Relaxed structures from a DFT study of an O vacancy near the interface of amorphous ZrO2 on amorphous SiO2

They can include metastable forms and reference structures, such as a clean host or a free molecule. Learned potentials proposed many of the starting structures, and made any amorphous part.

A reaction's end (HO149Si35Zr40, charge +1), relaxed in HSE06:
225
Lattice="11 0 0 0 11 0 0 0 24.5741" pbc="T T T"
O 7.043 3.682 0.112
Zr 8.055 7.38 0.122
Si 8.021 2.378 0.212
Zr 3.304 10.769 0.267
O 0.774 8.708 0.522
O 1.214 3.291 0.58
Zr 4.35 7.6 0.923
O 7.075 1.251 0.961
O 9.327 2.815 1.107
Zr 10.629 4.662 1.165
O 1.61 0.278 1.334
O 6.256 8.035 1.262
Zr 10.81 10.343 1.318
O 8.741 5.823 1.449
O 9.025 8.72 1.449
Zr 7.279 10.094 1.521
O 3.992 0.891 1.912
O 3.429 9.279 1.931
O 9.076 0.14 2.059
Zr 2.253 2.139 2.107
O 0.634 5.921 2.35
O 4.198 3.37 2.548
O 3.443 6.694 2.505
Zr 5.687 1.962 2.735
O 0.225 1.587 3.028
O 7.406 3.017 3.006
O 0.224 9.126 3.01
O 5.866 10.822 2.977
Zr 7.886 4.992 3.119
Zr 9.29 1.912 3.155
O 9.822 4.165 3.259
Zr 1.679 7.668 3.275
O 7.566 9.179 3.376
O 1.66 3.58 3.459
Zr 9.362 8.327 3.491
Zr 3.743 10.479 3.549
O 5.957 5.503 3.605
Zr 3.964 5.059 3.698
O 2.587 1.054 3.981
O 8.331 6.656 4.286
Zr 0.377 5.043 4.38
O 8.241 0.619 4.468
O 10.941 7.156 4.524
O 2.791 8.777 4.518
O 5.412 1.715 4.694
O 2.214 6.02 4.675
Zr 6.725 10.155 4.93
Zr 1.152 2.053 5.037
O 9.991 2.382 5.281
O 4.728 10.2 5.268
O 3.888 3.9 5.408
O 9.272 9.078 5.447
O 7.559 4.417 5.451
O 6.21 8.221 5.542
O 4.534 6.296 5.634
Zr 6.583 6.261 5.622
O 0.309 0.211 5.693
O 1.259 3.927 5.886
O 10.149 5.312 6.07
Zr 9.241 0.446 6.205
Zr 4.179 8.366 6.188
Zr 9.871 7.324 6.347
Zr 4.486 2.218 6.392
Zr 8.967 3.682 6.587
O 2.441 1.666 6.667
Zr 2.775 5.177 6.656
O 7.348 10.684 6.827
O 8.054 6.729 7.111
O 2.881 9.629 7.238
Zr 1.021 10.209 7.222
O 8.375 1.885 7.29
O 0.467 8.185 7.267
O 3.185 7.001 7.572
O 4.793 0.622 7.713
O 5.924 2.873 7.719
O 5.064 8.787 8.007
O 10.121 10.651 7.958
O 3.436 3.667 8.059
O 1.226 5.527 8.063
O 0.161 2.907 8.221
O 5.803 5.755 8.281
Zr 6.747 0.961 8.38
O 8.889 4.263 8.54
Zr 1.939 2.264 8.635
O 1.788 0.248 8.842
Zr 1.622 7.41 8.887
Zr 7.792 6.038 9.05
Zr 3.871 10.344 8.999
Zr 10.868 4.614 9.329
O 9.813 6.511 9.33
Zr 5.139 4.013 9.385
Zr 4.878 7.375 9.405
H 3.598 1.495 9.731
O 3.112 8.508 9.717
O 6.029 10.466 9.73
O 8.406 1.052 9.789
O 0.365 8.927 9.823
O 6.915 7.608 9.904
Zr 10.095 10.685 9.946
O 3.783 5.792 10.083
O 5.987 2.204 10.217
O 6.948 4.587 10.286
O 1.468 3.567 10.43
O 1.05 6.226 10.572
Zr 8.035 2.874 10.691
O 9.007 9.222 10.84
O 0.039 0.975 10.995
O 9.887 3.7 10.981
Zr 10.378 7.59 11.066
Zr 6.979 9.367 11.125
O 4.046 3.644 11.187
O 5.041 8.364 11.37
O 3.832 10.658 11.368
Zr 2.616 5.088 11.599
Zr 4.325 1.707 11.656
Zr 0.313 2.631 12.014
O 8.898 6.59 12.038
Si 4.123 9.346 12.294
O 7.371 10.875 12.316
O 2.433 1.913 12.507
O 8.008 2.381 12.561
O 0.389 7.704 12.722
O 5.574 1.625 13.122
O 7.209 8.182 13.119
O 2.896 8.717 13.126
Si 7.134 1.178 13.221
O 0.967 4.333 13.167
O 3.452 5.903 13.197
Si 8.345 7.034 13.467
O 5.193 9.754 13.483
O 0.309 1.822 13.835
Si 1.857 1.421 13.977
O 2.012 10.858 14.137
O 7.672 5.864 14.343
Si 0.045 7.559 14.282
Si 6.122 8.683 14.271
O 9.442 7.791 14.397
O 9.601 4.167 14.473
Si 2.295 9.344 14.513
Si 0.197 4.557 14.624
Si 4.294 6.055 14.565
O 5.304 7.342 14.567
O 7.571 0.902 14.741
O 5.045 4.631 14.785
O 0.396 6.129 14.904
O 0.937 8.663 15.035
O 2.747 2.174 15.067
Si 8.36 4.779 15.34
O 7.007 9.4 15.416
O 3.362 9.284 15.722
O 7.186 3.81 15.923
O 3.465 6.302 15.949
Si 7.671 10.826 15.922
O 0.654 3.825 15.986
Si 5.571 3.911 16.146
O 4.905 2.457 16.427
O 9.194 10.83 16.49
Si 3.36 1.996 16.551
O 9.059 5.496 16.602
O 0.272 1.403 17.038
O 3.08 0.5 17.051
O 6.795 0.278 17.19
Si 3.346 9.931 17.206
Si 0.858 2.915 17.3
O 5.046 4.811 17.403
Si 4.203 6.206 17.398
O 2.46 2.901 17.547
O 5.336 7.334 17.639
Si 9.992 0.62 17.668
O 4.756 9.835 17.906
Si 8.913 5.714 18.186
O 2.364 9.08 18.16
O 9.129 1.771 18.447
Si 6.16 10.387 18.359
O 7.622 6.558 18.501
O 3.11 6.499 18.551
O 0.133 3.438 18.655
O 10.192 6.521 18.725
O 7.016 9.058 18.71
Si 6.439 7.547 18.8
O 10.386 10.564 18.829
O 8.693 4.309 18.936
Si 2.593 7.888 19.244
Si 9.663 3.078 19.256
O 5.997 0.288 19.667
O 1.204 7.598 19.939
Si 10.668 7.218 20.09
O 5.888 7.186 20.28
Si 9.89 10.19 20.327
O 3.612 8.383 20.421
O 9.868 8.583 20.45
O 8.415 10.754 20.652
Si 7.009 0.499 20.887
O 9.646 2.867 20.877
O 7.189 2.081 21.051
O 10.485 6.163 21.315
Si 4.702 7.569 21.305
O 10.905 10.891 21.385
Si 8.349 2.852 21.855
O 3.949 6.269 21.906
O 7.802 4.319 22.242
O 6.298 10.933 22.212
O 5.379 8.477 22.493
Si 0.435 0.344 22.829
O 1.01 1.875 22.815
O 1.055 7.526 22.798
O 5.202 4.222 22.913
Si 10.692 6.597 22.859
O 2.604 4.112 22.997
Si 3.88 5.146 23.084
Si 6.114 9.725 23.228
O 1.726 10.294 23.166
O 8.56 2.065 23.276
Si 6.689 4.617 23.389
O 9.449 7.47 23.353
Si 1.975 2.813 23.738
Si 1.599 8.691 23.735
O 6.778 6.148 23.817
O 10.819 5.378 23.926
O 10.444 0.052 24.044
O 7.493 9.355 24.004
O 3.178 8.635 24.095
O 3.089 1.81 24.366
O 3.922 5.937 24.489
O 5.255 10.266 24.512

A reaction's end (HO149Si35Zr40, charge +1), relaxed in HSE06:
225
Lattice="11 0 0 0 11 0 0 0 24.5741" pbc="T T T"
O 7.027 3.68 0.096
Zr 8.058 7.366 0.111
Si 8 2.378 0.208
Zr 3.321 10.77 0.266
O 0.767 8.725 0.506
O 1.207 3.288 0.568
Zr 4.348 7.585 0.911
O 7.068 1.261 0.985
O 9.311 2.82 1.092
Zr 10.623 4.659 1.171
O 6.252 8.02 1.218
O 1.644 0.267 1.336
Zr 10.824 10.36 1.322
O 9.043 8.726 1.409
O 8.725 5.858 1.503
Zr 7.285 10.094 1.49
O 4.026 0.886 1.91
O 3.445 9.268 1.941
O 9.069 0.133 2.039
Zr 2.28 2.14 2.083
O 0.632 5.923 2.34
O 3.466 6.68 2.509
O 4.22 3.364 2.572
Zr 5.704 1.962 2.79
O 0.225 1.568 2.976
O 7.413 3.026 3.049
O 0.231 9.112 2.986
O 5.892 10.805 2.999
Zr 9.282 1.912 3.122
Zr 7.896 5.025 3.205
O 9.832 4.149 3.252
Zr 1.702 7.676 3.28
O 7.549 9.085 3.306
O 1.652 3.563 3.435
Zr 9.374 8.271 3.43
Zr 3.78 10.467 3.547
Zr 3.994 5.062 3.727
O 5.976 5.468 3.715
O 2.617 1.049 3.976
O 8.409 6.638 4.343
O 8.226 0.587 4.426
Zr 0.38 5.043 4.365
O 10.984 7.172 4.509
O 2.808 8.774 4.537
O 5.376 1.711 4.747
O 2.21 6.005 4.668
Zr 6.783 10.026 4.888
Zr 1.148 2.043 4.979
O 10.013 2.34 5.24
O 4.787 10.13 5.254
O 3.86 3.865 5.426
O 9.233 9.106 5.364
O 0.325 0.16 5.556
O 7.618 4.404 5.553
O 4.471 6.284 5.631
O 6.23 8.13 5.583
O 1.244 3.891 5.867
Zr 6.554 6.171 5.853
Zr 9.301 0.379 6.099
O 10.176 5.33 6.057
Zr 4.201 8.338 6.201
Zr 9.909 7.368 6.307
Zr 4.418 2.172 6.429
Zr 9.08 3.657 6.613
Zr 2.753 5.185 6.64
O 2.331 1.506 6.715
O 7.432 10.566 6.799
O 8.15 6.777 7.147
O 8.366 1.843 7.162
O 0.426 8.36 7.231
Zr 1.181 10.46 7.188
O 2.853 9.495 7.332
O 4.796 0.512 7.646
O 3.264 6.957 7.64
O 5.85 2.751 7.816
O 10.283 10.824 7.934
O 3.364 3.657 8.016
O 1.167 5.67 7.977
O 5.897 5.843 8.012
O 5.105 8.783 8.039
Zr 6.803 0.868 8.184
O 0.211 3.015 8.259
O 8.897 4.219 8.573
Zr 1.975 2.277 8.779
Zr 1.605 7.557 8.771
O 1.987 0.284 8.964
Zr 7.76 5.992 9.018
Zr 3.94 10.31 9.064
Zr 10.922 4.695 9.341
O 9.78 6.511 9.374
Zr 4.852 7.3 9.352
Zr 4.915 3.805 9.508
O 8.381 1.08 9.671
O 3.134 8.465 9.75
O 6.077 10.552 9.739
O 6.869 7.526 9.926
O 0.362 9.002 9.857
Zr 10.095 10.718 9.912
O 3.851 5.652 10.058
O 6.829 4.46 10.163
H 6.054 1.073 10.419
O 6.025 2.064 10.489
O 1.46 3.642 10.518
O 1.097 6.313 10.498
Zr 8.102 2.907 10.573
O 8.992 9.23 10.784
O 10.983 1.083 10.921
O 9.873 3.817 10.998
Zr 10.396 7.603 11.049
Zr 6.989 9.319 11.12
O 5.028 8.401 11.349
O 3.844 10.705 11.356
O 4.037 3.723 11.497
Zr 2.595 5.173 11.648
Zr 4.115 1.768 11.856
O 8.878 6.629 12.012
Zr 0.203 2.693 12.066
Si 4.119 9.385 12.283
O 7.331 10.87 12.259
O 8.09 2.34 12.454
O 2.224 1.838 12.587
O 0.396 7.586 12.736
O 5.585 1.641 13.14
O 7.192 8.201 13.106
O 2.847 8.83 13.099
Si 7.149 1.203 13.153
O 0.94 4.337 13.221
O 3.381 6.031 13.25
Si 8.326 7.044 13.446
O 5.174 9.776 13.485
O 0.119 1.89 13.9
Si 1.632 1.386 14.065
O 1.672 10.817 14.198
O 7.637 5.871 14.303
Si 0.026 7.493 14.294
Si 6.115 8.717 14.266
O 9.428 7.784 14.38
O 9.551 4.168 14.516
Si 2.209 9.357 14.509
Si 4.262 6.121 14.598
O 5.298 7.383 14.588
O 7.63 0.908 14.668
Si 0.149 4.526 14.676
O 4.979 4.674 14.778
O 0.334 6.088 14.983
O 2.634 2.064 15.107
O 0.944 8.553 15.066
Si 8.299 4.806 15.34
O 7.025 9.428 15.389
O 3.315 9.387 15.678
O 7.131 3.816 15.888
Si 7.697 10.857 15.873
O 0.603 3.793 16.035
O 3.479 6.368 16.009
Si 5.52 3.913 16.112
O 4.859 2.451 16.344
O 9.212 10.832 16.463
Si 3.333 1.979 16.565
O 8.928 5.571 16.611
O 6.811 0.304 17.142
O 0.301 1.368 17.064
O 3.124 0.513 17.167
Si 3.367 9.935 17.198
Si 0.858 2.889 17.341
O 5.008 4.765 17.404
Si 4.25 6.205 17.436
O 2.463 2.917 17.553
O 5.461 7.253 17.64
Si 10.004 0.588 17.667
O 4.82 9.756 17.792
Si 8.922 5.7 18.212
O 2.404 9.079 18.163
Si 6.191 10.37 18.288
O 9.137 1.731 18.448
O 3.196 6.531 18.613
O 0.15 3.385 18.709
O 10.257 6.449 18.708
O 7.71 6.563 18.729
O 7.075 9.062 18.652
Si 6.5 7.558 18.837
O 10.384 10.52 18.82
O 8.707 4.259 18.888
Si 9.662 3.035 19.264
Si 2.617 7.909 19.271
O 5.992 0.246 19.612
O 1.216 7.595 19.927
Si 10.688 7.184 20.074
O 5.877 7.279 20.302
Si 9.882 10.15 20.318
O 9.869 8.542 20.424
O 3.589 8.433 20.474
O 8.403 10.711 20.637
Si 6.99 0.453 20.847
O 9.62 2.831 20.881
O 7.167 2.034 21.028
O 10.51 6.142 21.311
Si 4.683 7.594 21.332
O 10.887 10.861 21.383
Si 8.314 2.811 21.846
O 3.938 6.269 21.888
O 7.774 4.283 22.213
O 6.263 10.883 22.162
O 5.355 8.45 22.557
Si 0.438 0.338 22.815
O 1.019 1.868 22.791
O 1.059 7.523 22.8
O 5.187 4.219 22.895
Si 10.691 6.598 22.853
O 2.591 4.11 22.981
Si 3.867 5.144 23.065
O 1.733 10.295 23.147
Si 6.113 9.717 23.231
O 8.519 2.033 23.272
O 9.44 7.472 23.325
Si 6.677 4.605 23.368
Si 1.968 2.811 23.727
Si 1.598 8.7 23.727
O 6.793 6.135 23.788
O 10.796 5.387 23.935
O 10.461 0.071 24.047
O 7.503 9.361 23.989
O 3.175 8.646 24.103
O 3.085 1.82 24.374
O 3.909 5.933 24.471
O 5.28 10.288 24.518
